Relaxed point defects in Al2GeO5 (Cmcm)

Each is one defect in a periodic cell, named by the atoms that it adds and removes. Nearby atoms may have rearranged, and its site needn't be the most stable one. Unless it was free, the lattice is the bulk crystal's, which may come from another functional.

Al in place of one O atom (Al25Ge12O59, charge -3), loosely relaxed in r2SCAN:
96
Lattice="-3.5799 9.3388 0 -3.5799 0 -9.4287 -8.9498 -4.6694 0" pbc="T T T"
Al -7.155 1.257 -8.953
Al -12.532 -3.434 -8.897
Al -8.972 5.894 -8.875
Al -14.309 1.226 -8.824
Al -10.818 1.298 -8.762
O -5.359 1.689 -8.826
Al -12.564 5.982 -8.768
O -10.75 -2.905 -8.665
O -8.948 1.672 -8.691
O -10.799 6.438 -8.679
O -7.128 6.291 -8.65
O -10.671 -0.473 -8.379
O -7.171 -0.468 -8.368
O -5.36 4.143 -8.392
O -7.074 8.825 -8.43
O -12.578 1.461 -8.329
O -12.618 4.247 -8.286
O -8.882 4.151 -8.293
O -8.965 6.9 -7.167
Ge -7.171 7.543 -7.172
Ge -10.775 -1.727 -7.118
Ge -7.141 -1.711 -7.094
O -7.019 2.228 -7.083
O -3.622 2.19 -7.122
Ge -8.919 2.839 -7.068
Ge -12.555 2.891 -7.053
O -8.976 -2.368 -7.041
O -10.747 2.321 -7.041
Ge -5.33 2.972 -7.05
O -5.409 6.962 -6.982
O -3.732 -0.549 -5.906
O -10.885 -0.503 -5.827
O -6.914 -0.473 -5.803
O -8.925 1.393 -5.845
O -12.495 4.188 -5.78
O -8.896 4.176 -5.825
O -5.246 4.201 -5.776
Al -8.96 5.901 -5.466
O -10.692 6.418 -5.541
O -7.24 6.435 -5.508
O -10.8 -2.898 -5.45
Al -3.557 1.091 -5.403
Al -10.707 1.286 -5.37
Al -7.164 1.265 -5.357
O -12.504 1.709 -5.404
Al -8.905 -3.399 -5.318
Al -5.417 5.952 -5.275
O -5.232 1.776 -5.244
O -7.318 2.795 -4.399
O -10.485 2.819 -4.29
O -8.877 -1.752 -4.246
Al -10.621 -1.369 -4.232
Al -7.062 7.958 -4.187
Al -7.11 -1.24 -4.145
Al -12.403 3.31 -4.112
Al -5.598 3.357 -4.057
Al -8.879 3.633 -4.085
O -5.292 7.471 -4.142
O -5.323 -1.537 -3.834
O -3.141 0.309 -3.816
O -6.12 5.048 -3.775
O -10.913 0.35 -3.683
O -7.321 0.475 -3.66
O -12.437 5.141 -3.676
O -9.081 5.358 -3.719
Al -3.392 4.546 -2.606
O -10.619 -2.222 -2.476
Ge -3.804 1.444 -2.523
Ge -8.93 -2.972 -2.366
O -7.226 -2.177 -2.39
Ge -7.483 1.74 -2.383
O -11.969 2.699 -2.393
Ge -5.371 5.993 -2.4
Ge -8.911 6.561 -2.359
Ge -10.302 1.696 -2.35
O -5.942 2.665 -2.291
O -8.523 3.28 -2.334
O -7.08 7.054 -2.327
O -11.18 0.277 -1.192
O -8.848 -4.229 -1.105
O -3.371 0.35 -1.111
O -7.331 0.527 -1.059
O -5.847 4.984 -0.951
O -9.077 5.325 -1.028
O -5.373 -1.603 -0.802
O -8.956 -1.761 -0.672
Al -3.449 7.985 -0.689
Al -3.456 -1.345 -0.602
Al -7.182 -1.211 -0.627
O -3.682 2.892 -0.639
Al -1.862 3.238 -0.562
Al -8.905 3.611 -0.574
O -5.25 7.477 -0.586
Al -5.561 3.27 -0.508
O -10.541 2.777 -0.436
O -7.328 2.871 -0.213

Al in place of one O atom (Al25Ge12O59, charge +2, atomic moments summing to 0.9 μB), loosely relaxed in r2SCAN:
96
Lattice="-3.5799 9.3388 0 -3.5799 0 -9.4287 -8.9498 -4.6694 0" pbc="T T T"
Al -12.532 -3.382 -8.994
Al -14.45 1.385 -8.884
Al -10.581 1.409 -8.9
O -5.354 1.751 -8.923
O -10.746 -2.932 -8.827
Al -7.091 1.217 -8.765
Al -12.552 5.872 -8.806
Al -8.987 5.947 -8.826
O -7.229 6.493 -8.757
O -8.836 1.802 -8.7
O -10.777 6.379 -8.653
O -12.523 1.413 -8.547
O -10.662 -0.364 -8.353
O -12.553 4.074 -8.422
O -7.185 8.939 -8.361
O -7.17 -0.518 -8.348
Al -12.493 -0.385 -8.333
O -8.867 4.212 -8.347
O -5.357 4.275 -8.303
O -9.021 -2.451 -7.077
Ge -7.182 -1.773 -7.069
O -10.71 2.303 -7.139
Ge -12.528 2.887 -7.074
Ge -8.878 2.948 -7.067
O -8.939 6.951 -7.071
O -5.414 6.961 -7.121
Ge -7.193 7.672 -7.064
Ge -10.813 -1.787 -7
O -7.058 2.198 -7.04
Ge -5.263 2.842 -6.926
O -12.554 4.169 -5.852
O -10.679 -0.464 -5.761
O -7.142 -0.487 -5.802
O -8.891 4.204 -5.79
O -3.645 -0.457 -5.74
O -5.437 4.185 -5.724
O -12.525 1.697 -5.518
O -8.923 1.758 -5.492
O -10.75 6.379 -5.51
Al -8.981 -3.43 -5.383
O -10.852 -2.985 -5.448
O -7.177 6.443 -5.399
Al -7.156 1.245 -5.292
Al -10.697 1.278 -5.297
Al -8.96 5.935 -5.318
Al -5.396 5.924 -5.256
O -5.336 1.703 -5.194
Al -3.601 1.186 -5.046
Al -7.197 -1.279 -4.159
Al -12.525 3.326 -4.198
O -8.967 -1.847 -4.11
Al -10.723 -1.265 -4.111
Al -8.959 3.407 -4.143
Al -5.379 3.37 -4.063
Al -7.157 7.99 -4.107
O -10.74 2.875 -4.041
O -5.343 7.537 -4.018
O -5.424 -1.743 -3.932
O -7.188 2.925 -3.925
O -3.535 2.87 -3.879
O -12.536 5.049 -3.747
O -7.288 0.44 -3.64
O -10.699 0.455 -3.627
O -9.046 5.144 -3.638
O -5.298 5.111 -3.598
O -3.491 0.373 -3.484
Ge -8.943 -3.049 -2.538
Ge -10.747 1.707 -2.36
Ge -7.178 1.712 -2.386
Ge -8.951 6.429 -2.379
O -7.149 7.025 -2.405
O -10.596 -2.249 -2.294
O -7.287 -2.233 -2.315
Ge -3.585 1.739 -2.286
O -12.504 2.396 -2.344
O -8.977 2.414 -2.338
O -5.405 2.367 -2.33
Ge -5.363 6.395 -2.348
O -8.901 -4.183 -1.163
O -10.739 0.468 -1.052
O -7.135 0.482 -1.075
O -8.943 5.182 -1.088
O -5.454 5.155 -1.055
O -3.605 0.501 -1.012
O -3.583 3.023 -0.863
O -5.345 -1.71 -0.829
O -5.396 7.625 -0.78
O -10.716 2.903 -0.668
O -7.188 2.9 -0.661
Al -8.954 3.469 -0.715
Al -7.075 -1.285 -0.631
Al -3.583 -1.253 -0.615
Al -5.353 3.425 -0.591
Al -1.84 3.365 -0.607
Al -3.605 8.072 -0.592
O -8.922 -1.491 -0.345

Al in place of one O atom (Al25Ge12O59, charge +4, atomic moments summing to 0.6 μB), relaxed in r2SCAN:
96
Lattice="-3.5799 9.3388 0 -3.5799 0 -9.4287 -8.9498 -4.6694 0" pbc="T T T"
Al -12.58 -3.419 -9.049
Al -14.312 1.294 -8.864
Al -10.714 1.36 -8.89
Al -9.008 5.957 -8.862
Al -12.568 6.059 -8.864
Al -7.147 1.299 -8.794
O -12.519 1.816 -8.683
O -8.94 1.794 -8.694
O -10.8 6.432 -8.694
O -7.178 6.426 -8.696
O -5.268 1.715 -8.55
O -10.918 -3.09 -8.356
O -10.762 -0.429 -8.448
O -5.342 4.226 -8.37
O -7.194 -0.448 -8.346
O -8.95 4.241 -8.342
O -12.876 4.278 -8.26
O -6.926 8.88 -8.276
O -9.027 -2.295 -7.078
Ge -7.216 -1.692 -7.072
Ge -10.842 -1.559 -7.085
O -10.724 2.341 -7.064
O -7.132 2.327 -7.067
Ge -12.494 2.852 -7.077
Ge -8.915 2.994 -7.064
Ge -5.353 2.994 -7.066
Al -14.408 4.78 -7.075
O -9.007 6.964 -7.083
O -5.39 6.958 -7.074
Ge -7.248 7.447 -7.07
O -3.348 -0.462 -5.867
O -12.904 4.273 -5.904
O -10.923 -3.082 -5.793
O -7.161 -0.434 -5.801
O -8.95 4.244 -5.785
O -5.328 4.223 -5.763
O -10.775 -0.426 -5.726
O -5.269 1.728 -5.567
O -12.533 1.823 -5.452
O -10.787 6.428 -5.483
O -7.186 6.421 -5.451
O -8.937 1.798 -5.448
Al -8.976 -3.284 -5.317
Al -7.145 1.308 -5.327
Al -10.717 1.361 -5.275
Al -9.006 5.959 -5.272
Al -5.375 5.959 -5.272
Al -3.63 1.249 -5.091
Al -7.176 -1.232 -4.166
O -9.045 -1.767 -4.092
Al -12.586 3.399 -4.129
Al -8.951 3.419 -4.149
Al -5.333 3.449 -4.087
Al -7.166 8.014 -4.089
O -5.38 -1.748 -4.032
Al -10.764 -1.127 -4.01
O -7.109 2.936 -4.023
O -3.529 2.854 -3.988
O -10.777 2.987 -4.031
O -5.402 7.571 -3.954
O -7.143 0.503 -3.658
O -12.597 5.152 -3.727
O -3.61 0.404 -3.558
O -10.749 0.566 -3.62
O -8.97 5.148 -3.62
O -5.332 5.161 -3.622
Ge -8.967 -2.968 -2.424
O -7.213 -2.226 -2.438
Ge -7.161 1.816 -2.417
O -8.951 2.48 -2.395
Ge -8.985 6.398 -2.358
O -10.717 -2.242 -2.333
Ge -3.577 1.722 -2.281
Ge -10.736 1.809 -2.345
O -12.543 2.419 -2.346
O -5.342 2.437 -2.337
Ge -5.382 6.403 -2.328
O -7.206 7.069 -2.305
O -8.974 -4.275 -1.157
O -10.679 0.501 -1.095
O -7.199 0.583 -1.125
O -5.37 5.141 -1.071
O -3.537 0.472 -1.025
O -9.057 5.176 -1.03
O -8.909 -1.82 -0.707
O -5.489 -1.758 -0.684
Al -7.203 -1.112 -0.744
O -10.744 2.917 -0.729
O -3.529 2.91 -0.681
O -7.182 2.997 -0.699
O -5.383 7.588 -0.673
Al -3.606 -1.269 -0.559
Al -8.979 3.437 -0.6
Al -5.358 3.413 -0.554
Al -1.766 3.457 -0.606
Al -3.582 8.004 -0.602

Al in place of one O atom (Al25Ge12O59, charge -2, atomic moments summing to 0.6 μB), loosely relaxed in r2SCAN:
96
Lattice="-3.5799 9.3388 0 -3.5799 0 -9.4287 -8.9498 -4.6694 0" pbc="T T T"
Al -12.531 -3.427 -8.904
Al -7.15 1.219 -8.867
O -5.397 1.689 -8.917
Al -9.011 5.93 -8.878
Al -14.296 1.24 -8.815
Al -10.801 1.291 -8.764
Al -12.558 5.94 -8.751
O -10.731 -2.911 -8.653
O -8.892 1.742 -8.734
O -7.144 6.339 -8.739
O -10.815 6.402 -8.611
O -10.598 -0.464 -8.355
O -7.176 -0.492 -8.422
O -7.104 8.838 -8.421
O -12.557 1.441 -8.335
O -5.402 4.139 -8.32
O -12.588 4.209 -8.304
O -8.842 4.177 -8.304
O -8.95 6.923 -7.161
Ge -7.167 7.543 -7.176
Ge -10.769 -1.728 -7.111
Ge -7.147 -1.739 -7.12
O -7.013 2.222 -7.106
O -3.628 2.187 -7.136
O -10.735 2.317 -7.067
Ge -12.554 2.877 -7.062
Ge -8.926 2.879 -7.06
O -9.003 -2.387 -7.007
Ge -5.326 2.984 -6.97
O -5.413 6.932 -7.027
O -3.627 -0.562 -5.887
O -6.943 -0.473 -5.853
O -8.933 1.403 -5.852
O -10.876 -0.516 -5.798
O -12.507 4.177 -5.792
O -8.919 4.194 -5.816
O -5.173 4.208 -5.702
O -10.702 6.411 -5.551
O -7.22 6.406 -5.53
O -10.841 -2.905 -5.369
Al -3.588 1.085 -5.407
Al -10.731 1.271 -5.385
Al -7.18 1.253 -5.375
O -12.514 1.714 -5.419
Al -8.96 5.939 -5.407
Al -8.906 -3.416 -5.326
O -5.254 1.784 -5.307
Al -5.419 5.973 -5.262
O -7.307 2.799 -4.434
O -10.501 2.774 -4.3
O -8.865 -1.761 -4.246
Al -10.587 -1.386 -4.208
Al -7.114 -1.266 -4.196
Al -7.083 7.956 -4.175
Al -12.41 3.299 -4.114
Al -5.648 3.382 -4.061
Al -8.887 3.595 -4.095
O -5.303 7.51 -4.139
O -5.35 -1.651 -3.963
O -3.463 0.347 -3.746
O -7.289 0.454 -3.685
O -12.43 5.123 -3.685
O -6.127 5.067 -3.746
O -9.103 5.301 -3.689
O -11.103 0.224 -3.592
Ge -3.662 1.716 -2.567
Ge -8.873 -3.011 -2.368
O -10.543 -2.239 -2.43
O -7.21 -2.179 -2.39
Ge -10.318 1.679 -2.375
Ge -7.45 1.675 -2.374
O -11.988 2.676 -2.39
O -8.442 3.228 -2.353
Ge -5.364 5.992 -2.37
Ge -8.92 6.532 -2.367
O -7.12 7.103 -2.37
O -5.79 2.46 -2.335
Al -3.411 4.498 -2.285
O -3.587 0.546 -1.156
O -8.812 -4.244 -1.1
O -11.015 0.32 -1.097
O -7.341 0.49 -1.048
O -9.054 5.311 -1.026
O -3.673 3.158 -0.882
O -5.945 4.995 -0.948
O -5.363 -1.6 -0.827
Al -3.501 -1.237 -0.708
Al -3.453 7.966 -0.674
O -8.91 -1.768 -0.595
Al -7.152 -1.234 -0.595
Al -8.884 3.593 -0.601
O -5.316 7.539 -0.609
O -10.515 2.786 -0.463
Al -5.567 3.3 -0.493
Al -1.764 3.26 -0.501
O -7.299 2.836 -0.263

Al in place of one O atom (Al25Ge12O59, charge -4, atomic moments summing to 0.9 μB), loosely relaxed in r2SCAN:
96
Lattice="-3.5799 9.3388 0 -3.5799 0 -9.4287 -8.9498 -4.6694 0" pbc="T T T"
O -5.356 1.657 -8.985
Al -12.525 -3.427 -8.899
Al -7.16 1.278 -8.949
Al -8.98 5.898 -8.867
O -10.714 -2.87 -8.822
Al -14.319 1.239 -8.815
Al -10.822 1.293 -8.774
O -8.974 1.675 -8.75
Al -12.555 5.973 -8.795
O -10.802 6.443 -8.663
O -7.143 6.282 -8.626
O -10.652 -0.468 -8.376
O -7.189 -0.462 -8.364
O -5.353 4.167 -8.414
O -7.069 8.828 -8.431
O -12.58 1.469 -8.337
O -12.63 4.245 -8.296
O -8.928 4.155 -8.287
O -8.971 6.918 -7.154
Ge -7.172 7.553 -7.167
O -12.411 -2.58 -7.121
Ge -10.762 -1.728 -7.127
Ge -7.143 -1.7 -7.089
O -7.125 2.217 -7.129
O -10.747 2.308 -7.052
Ge -8.928 2.831 -7.063
Ge -12.554 2.892 -7.053
O -8.999 -2.398 -7.037
Ge -5.331 2.993 -7.043
O -5.409 6.97 -6.991
O -3.71 -0.546 -5.892
O -10.87 -0.514 -5.825
O -6.911 -0.455 -5.801
O -8.947 1.387 -5.793
O -12.488 4.2 -5.784
O -8.938 4.185 -5.829
O -5.219 4.233 -5.746
Al -8.964 5.908 -5.456
O -10.699 6.437 -5.532
O -7.24 6.428 -5.518
Al -3.539 1.098 -5.376
Al -10.72 1.274 -5.364
Al -7.153 1.29 -5.357
O -12.503 1.716 -5.426
Al -8.913 -3.393 -5.298
O -10.772 -2.899 -5.323
Al -5.416 5.959 -5.266
O -5.193 1.745 -5.037
O -7.314 2.828 -4.43
O -10.512 2.82 -4.299
O -8.851 -1.726 -4.221
Al -10.596 -1.374 -4.227
O -5.282 7.479 -4.169
Al -7.049 7.952 -4.181
Al -7.095 -1.226 -4.141
Al -12.399 3.321 -4.111
Al -5.59 3.36 -4.055
Al -8.893 3.615 -4.099
O -5.313 -1.553 -3.859
O -3.138 0.285 -3.779
O -6.141 5.056 -3.762
O -10.969 0.326 -3.678
O -7.326 0.489 -3.655
O -12.414 5.152 -3.665
O -9.076 5.345 -3.718
Al -3.415 4.436 -2.558
O -10.617 -2.205 -2.482
Ge -3.813 1.446 -2.531
Ge -8.919 -2.947 -2.357
O -7.195 -2.183 -2.395
Ge -10.344 1.657 -2.355
Ge -7.473 1.731 -2.363
O -11.985 2.714 -2.392
O -8.54 3.24 -2.352
Ge -5.351 5.972 -2.401
Ge -8.891 6.556 -2.368
O -5.949 2.669 -2.282
O -7.066 7.065 -2.338
O -11.199 0.281 -1.197
O -8.825 -4.223 -1.114
O -3.432 0.359 -1.109
O -7.333 0.504 -1.058
O -9.011 5.306 -1.049
O -5.861 4.991 -0.945
O -5.344 -1.604 -0.823
O -8.949 -1.73 -0.713
O -3.698 2.946 -0.66
Al -3.458 8.003 -0.696
Al -3.457 -1.333 -0.606
Al -7.16 -1.249 -0.612
Al -1.853 3.234 -0.56
Al -8.927 3.594 -0.588
O -5.257 7.498 -0.553
Al -5.579 3.272 -0.5
O -10.566 2.784 -0.426
O -7.354 2.863 -0.233

Ge in place of one O atom (Al24Ge13O59, charge +2), loosely relaxed in r2SCAN:
96
Lattice="-3.5799 9.3388 0 -3.5799 0 -9.4287 -8.9498 -4.6694 0" pbc="T T T"
Al -14.337 1.301 -8.869
Al -7.155 1.294 -8.867
Al -8.912 5.913 -8.867
Al -12.544 -3.362 -8.849
Al -10.738 1.311 -8.831
Al -12.521 5.91 -8.774
O -10.726 -2.886 -8.728
O -8.951 1.731 -8.718
O -5.372 1.748 -8.684
O -12.535 1.754 -8.721
O -10.723 6.422 -8.723
O -7.165 6.467 -8.693
O -10.778 -0.432 -8.375
O -8.92 4.182 -8.401
O -5.404 4.226 -8.388
O -7.106 -0.456 -8.32
O -12.526 4.194 -8.332
O -7.157 8.926 -8.291
O -8.937 -2.372 -7.116
O -12.528 -2.34 -7.101
Ge -10.713 -1.684 -7.084
O -10.737 2.293 -7.092
O -7.169 2.274 -7.078
Ge -12.534 2.936 -7.053
Ge -8.948 2.946 -7.106
Ge -5.406 2.961 -7.127
O -5.388 6.977 -7.061
Ge -7.145 -1.711 -7.045
O -8.934 6.974 -7.047
Ge -7.158 7.666 -7.03
O -10.652 -0.426 -5.823
O -7.166 -0.44 -5.784
O -12.553 4.204 -5.78
O -8.957 4.224 -5.845
O -5.43 4.188 -5.828
O -3.577 -0.393 -5.621
O -10.722 -2.912 -5.497
O -12.54 1.737 -5.485
O -8.952 1.789 -5.451
O -10.757 6.421 -5.485
Al -3.575 1.413 -5.426
O -5.379 1.743 -5.419
Al -5.348 5.902 -5.353
O -7.148 6.426 -5.434
Al -8.954 -3.396 -5.3
Al -10.738 1.308 -5.31
Al -7.173 1.298 -5.324
Al -8.978 5.936 -5.342
Al -7.196 -1.274 -4.179
Al -10.695 -1.224 -4.172
O -3.543 2.953 -4.175
Al -8.994 3.387 -4.209
Al -5.356 3.38 -4.165
Al -7.155 7.846 -4.185
O -5.398 -1.799 -4.057
Al -12.537 3.413 -4.118
O -8.929 -1.76 -4.023
O -10.765 2.921 -4.031
O -7.188 2.968 -3.999
O -5.377 7.626 -3.924
O -10.735 0.488 -3.661
O -8.998 5.106 -3.677
O -5.334 5.136 -3.68
O -7.235 0.5 -3.625
O -12.529 5.15 -3.632
Ge -3.344 1.569 -2.622
Ge -8.933 -2.935 -2.355
O -10.668 -2.183 -2.398
Ge -10.768 1.737 -2.375
Ge -7.247 1.886 -2.408
O -12.519 2.406 -2.371
O -9.006 2.441 -2.358
O -5.393 2.368 -2.403
Ge -8.969 6.306 -2.381
Ge -5.336 6.379 -2.376
O -7.195 7.003 -2.393
O -7.14 -2.272 -2.334
Ge -5.304 -0.024 -2.152
O -8.974 -4.195 -1.061
O -3.639 0.359 -1.056
O -10.758 0.486 -1.097
O -7.014 0.462 -1.131
O -5.337 5.114 -1.108
O -8.958 5.157 -1.033
O -5.358 -1.647 -0.76
O -3.555 2.827 -0.755
O -7.17 2.917 -0.759
O -5.35 7.566 -0.754
O -8.968 -1.741 -0.721
O -10.755 2.937 -0.708
Al -8.98 3.393 -0.557
Al -5.312 3.357 -0.639
Al -1.826 3.416 -0.618
Al -3.503 -1.377 -0.458
Al -7.218 -1.339 -0.512
Al -3.576 8.072 -0.545

Ge in place of one O atom (Al24Ge13O59, charge +4), loosely relaxed in r2SCAN:
96
Lattice="-3.5799 9.3388 0 -3.5799 0 -9.4287 -8.9498 -4.6694 0" pbc="T T T"
Al -12.526 -3.353 -8.87
Al -7.136 1.289 -8.865
Al -14.34 1.38 -8.902
Al -8.954 5.969 -8.856
Al -10.742 1.309 -8.812
O -5.375 1.853 -8.797
Al -12.522 5.93 -8.777
O -12.538 1.782 -8.688
O -8.907 1.799 -8.697
O -10.733 6.462 -8.704
O -7.195 6.497 -8.692
O -10.74 -2.883 -8.646
O -10.706 -0.433 -8.365
O -7.132 -0.426 -8.392
O -5.387 4.321 -8.404
O -12.539 4.218 -8.286
O -8.925 4.24 -8.305
O -7.227 8.947 -8.27
Ge -5.398 3.041 -7.24
O -8.907 -2.374 -7.073
Ge -10.68 -1.702 -7.106
Ge -7.159 -1.685 -7.113
O -10.729 2.273 -7.09
O -3.69 2.285 -7.076
Ge -8.961 2.922 -7.073
Ge -7.153 7.642 -7.062
O -7.066 2.237 -7.006
Ge -12.531 2.925 -7.045
O -8.952 6.986 -7.014
O -5.401 6.955 -7.045
O -10.792 -0.5 -5.795
O -7.234 -0.471 -5.781
O -5.363 4.043 -5.767
O -8.939 4.148 -5.774
O -12.506 4.168 -5.756
O -10.725 -2.954 -5.554
O -3.5 -0.457 -5.591
Al -3.515 1.342 -5.531
O -12.529 1.698 -5.508
O -8.967 1.707 -5.472
Al -5.306 5.831 -5.368
Al -8.989 5.866 -5.411
O -7.158 6.345 -5.45
O -10.742 6.411 -5.404
Al -8.959 -3.44 -5.32
Al -10.755 1.253 -5.325
Al -7.229 1.273 -5.346
O -5.348 1.437 -5.119
Al -7.269 -1.437 -4.215
Al -7.064 7.672 -4.217
O -5.367 -1.545 -4.079
Al -10.73 -1.272 -4.136
Al -12.519 3.405 -4.096
Al -8.986 3.423 -4.1
Al -5.4 3.363 -4.075
O -8.999 -1.765 -3.989
O -3.552 2.691 -3.999
O -10.747 2.911 -3.988
O -7.194 2.856 -3.967
O -5.33 7.559 -3.942
O -10.786 0.453 -3.659
O -5.307 5.102 -3.664
O -8.95 5.215 -3.672
Ge -5.161 0.266 -3.612
O -7.026 0.394 -3.563
O -12.59 5.144 -3.629
O -7.195 6.992 -2.454
O -7.132 -2.296 -2.443
Ge -10.767 1.734 -2.393
Ge -5.324 6.373 -2.359
Ge -8.941 -2.953 -2.345
O -10.731 -2.235 -2.34
Ge -7.241 1.854 -2.265
O -12.514 2.394 -2.343
O -8.991 2.432 -2.349
O -5.396 2.487 -2.339
Ge -8.972 6.33 -2.27
Ge -3.564 1.908 -2.238
O -3.524 0.496 -1.155
O -8.93 -4.195 -1.053
O -10.714 0.511 -1.107
O -7.132 0.526 -1.076
O -5.388 5.143 -1.069
O -8.982 5.116 -1.009
O -8.9 -1.726 -0.765
O -5.362 -1.721 -0.797
O -5.39 7.598 -0.787
O -10.767 2.941 -0.669
O -7.186 2.966 -0.699
O -3.583 3.004 -0.734
Al -3.568 -1.27 -0.605
Al -7.139 -1.221 -0.596
Al -1.737 3.467 -0.625
Al -3.602 8.083 -0.55
Al -9 3.397 -0.493
Al -5.395 3.444 -0.519

Ge in place of one O atom (Al24Ge13O59, charge +6), loosely relaxed in r2SCAN:
96
Lattice="-3.5799 9.3388 0 -3.5799 0 -9.4287 -8.9498 -4.6694 0" pbc="T T T"
Al -8.907 5.953 -8.852
Al -12.506 -3.358 -8.829
Al -14.34 1.317 -8.847
Al -10.724 1.292 -8.771
O -10.759 6.505 -8.83
O -10.621 -2.877 -8.714
O -7.145 -0.341 -8.654
Al -7.139 1.433 -8.657
O -12.513 1.709 -8.71
O -8.939 1.775 -8.749
O -5.354 1.782 -8.66
Al -12.474 5.809 -8.67
O -7.173 6.491 -8.626
O -10.649 -0.444 -8.403
O -5.409 4.245 -8.361
O -12.467 4.124 -8.281
O -9.005 4.225 -8.327
O -7.153 8.952 -8.237
Ge -7.133 -1.565 -7.259
O -8.818 -2.359 -7.081
O -12.471 -2.306 -7.142
Ge -10.636 -1.684 -7.087
O -10.702 2.219 -7.066
Ge -8.989 2.939 -7.071
Ge -5.341 3.007 -7.1
O -9.016 7.009 -7.098
O -7.18 2.332 -7.042
Ge -12.51 2.885 -6.993
O -5.382 6.976 -6.998
Ge -7.144 7.666 -7.011
O -7.153 -0.396 -5.893
O -10.673 -0.461 -5.803
O -12.44 4.187 -5.757
O -8.989 4.156 -5.801
O -5.392 4.215 -5.802
O -10.662 -2.93 -5.555
Al -3.516 1.372 -5.566
O -3.566 -0.399 -5.545
O -12.505 1.715 -5.474
O -5.333 1.77 -5.491
Al -9.004 5.846 -5.452
Al -7.128 1.337 -5.357
O -8.918 1.727 -5.367
O -7.252 6.458 -5.421
Al -8.885 -3.431 -5.286
Al -10.723 1.269 -5.269
Al -5.321 5.935 -5.309
O -10.682 6.466 -5.304
Al -7.214 -1.346 -4.317
Al -10.651 -1.264 -4.17
Al -9.008 3.369 -4.163
Al -5.372 3.388 -4.194
O -3.518 2.688 -4.069
Al -12.508 3.405 -4.091
Al -7.095 7.805 -4.138
O -10.749 2.887 -3.981
O -7.17 2.926 -3.981
O -5.346 7.545 -3.967
O -8.919 -1.723 -3.937
O -5.343 -1.44 -3.727
O -5.263 5.087 -3.656
O -8.943 5.154 -3.712
O -10.803 0.425 -3.632
O -6.895 0.463 -3.587
O -12.594 5.147 -3.616
Ge -5.594 -0.193 -2.38
Ge -10.784 1.697 -2.364
Ge -7.242 1.97 -2.366
Ge -3.522 2.038 -2.353
O -12.503 2.402 -2.353
O -5.348 2.454 -2.391
Ge -5.266 6.325 -2.365
O -7.145 6.874 -2.384
Ge -8.911 -2.968 -2.334
O -7.117 -2.342 -2.304
O -10.705 -2.231 -2.326
O -3.819 0.246 -2.258
O -8.999 2.398 -2.347
Ge -8.955 6.216 -2.335
O -6.905 0.462 -1.223
O -10.785 0.465 -1.072
O -5.255 5.107 -1.056
O -8.933 -4.19 -1.022
O -5.33 -1.46 -1.026
O -8.952 5.14 -0.962
O -7.18 2.922 -0.753
O -5.33 7.604 -0.796
O -8.922 -1.741 -0.702
Al -3.49 -1.444 -0.688
O -3.562 2.766 -0.673
O -10.753 2.909 -0.663
Al -1.719 3.435 -0.553
Al -7.183 -1.399 -0.49
Al -9.003 3.353 -0.501
Al -5.402 3.407 -0.519
Al -3.558 8.086 -0.521

Ge in place of one O atom (Al24Ge13O59, charge -2), loosely relaxed in r2SCAN:
96
Lattice="-3.5799 9.3388 0 -3.5799 0 -9.4287 -8.9498 -4.6694 0" pbc="T T T"
O -10.655 -2.987 -9.18
O -5.444 1.719 -9.15
Al -12.524 -3.411 -9.139
Al -14.374 1.322 -8.9
Al -10.695 1.327 -8.9
Al -12.549 5.903 -8.884
O -7.212 6.438 -8.874
Al -7.107 1.244 -8.803
Al -8.959 5.942 -8.831
O -8.871 1.822 -8.685
O -12.538 1.639 -8.584
O -10.753 6.385 -8.617
O -10.37 -0.373 -8.463
O -12.569 4.158 -8.364
O -5.713 4.297 -8.44
O -7.201 8.842 -8.446
O -7.124 -0.503 -8.335
O -8.907 4.219 -8.341
O -9.052 -2.435 -7.086
Ge -7.184 -1.791 -7.068
Ge -10.653 -1.426 -7.084
Ge -3.575 2.097 -7.069
O -7.052 2.225 -7.06
O -10.692 2.299 -7.061
Ge -12.545 2.866 -7.087
Ge -8.896 2.95 -7.066
Ge -5.441 3.254 -7.06
O -8.884 6.947 -7.072
O -5.466 6.943 -7.093
Ge -7.17 7.723 -7.066
O -7.155 -0.505 -5.79
O -12.584 4.144 -5.813
O -8.885 4.233 -5.798
O -3.568 -0.489 -5.697
O -10.391 -0.372 -5.704
O -5.714 4.285 -5.667
O -12.542 1.647 -5.554
O -10.76 6.362 -5.573
O -8.871 1.824 -5.431
Al -8.986 -3.435 -5.321
Al -7.122 1.224 -5.303
Al -10.698 1.324 -5.262
Al -8.949 5.978 -5.295
O -7.171 6.443 -5.303
Al -5.401 5.979 -5.219
O -10.673 -2.988 -4.996
Al -3.585 1.253 -4.996
O -5.465 1.706 -4.954
Al -10.701 -1.35 -4.103
Al -7.155 -1.237 -4.084
O -10.743 2.867 -4.07
Al -5.427 3.343 -4.062
Al -12.5 3.418 -4.124
Al -8.956 3.426 -4.135
Al -7.161 8.001 -4.103
O -5.405 -1.74 -4.023
O -5.303 7.576 -3.978
O -8.88 -1.722 -3.918
O -3.599 2.931 -3.877
O -7.229 3.073 -3.755
O -12.297 5.123 -3.685
O -9.096 5.151 -3.655
O -10.802 0.443 -3.631
O -7.342 0.482 -3.635
O -5.23 5.12 -3.59
O -3.571 0.362 -3.452
O -7.146 7.001 -2.471
Ge -8.919 -2.934 -2.425
O -10.718 -2.315 -2.371
O -7.11 -2.276 -2.384
Ge -7.2 1.739 -2.371
Ge -8.936 6.388 -2.364
Ge -10.73 1.673 -2.35
Ge -3.597 1.772 -2.295
O -12.49 2.372 -2.333
O -9.01 2.412 -2.329
O -5.436 2.369 -2.278
Ge -5.367 6.382 -2.344
O -8.961 -4.31 -1.25
O -10.61 0.445 -1.084
O -7.209 0.464 -1.108
O -8.75 5.101 -1.119
O -5.514 5.146 -1.052
O -3.754 0.511 -1.022
O -3.62 3.083 -0.912
O -8.925 -1.733 -0.831
O -5.274 -1.732 -0.849
O -5.426 7.614 -0.815
O -10.718 2.904 -0.682
Al -7.1 -1.33 -0.631
Al -3.58 -1.206 -0.617
O -7.192 2.879 -0.624
Al -1.813 3.339 -0.623
Al -8.953 3.409 -0.611
Al -5.38 3.403 -0.587
Al -3.593 8 -0.616
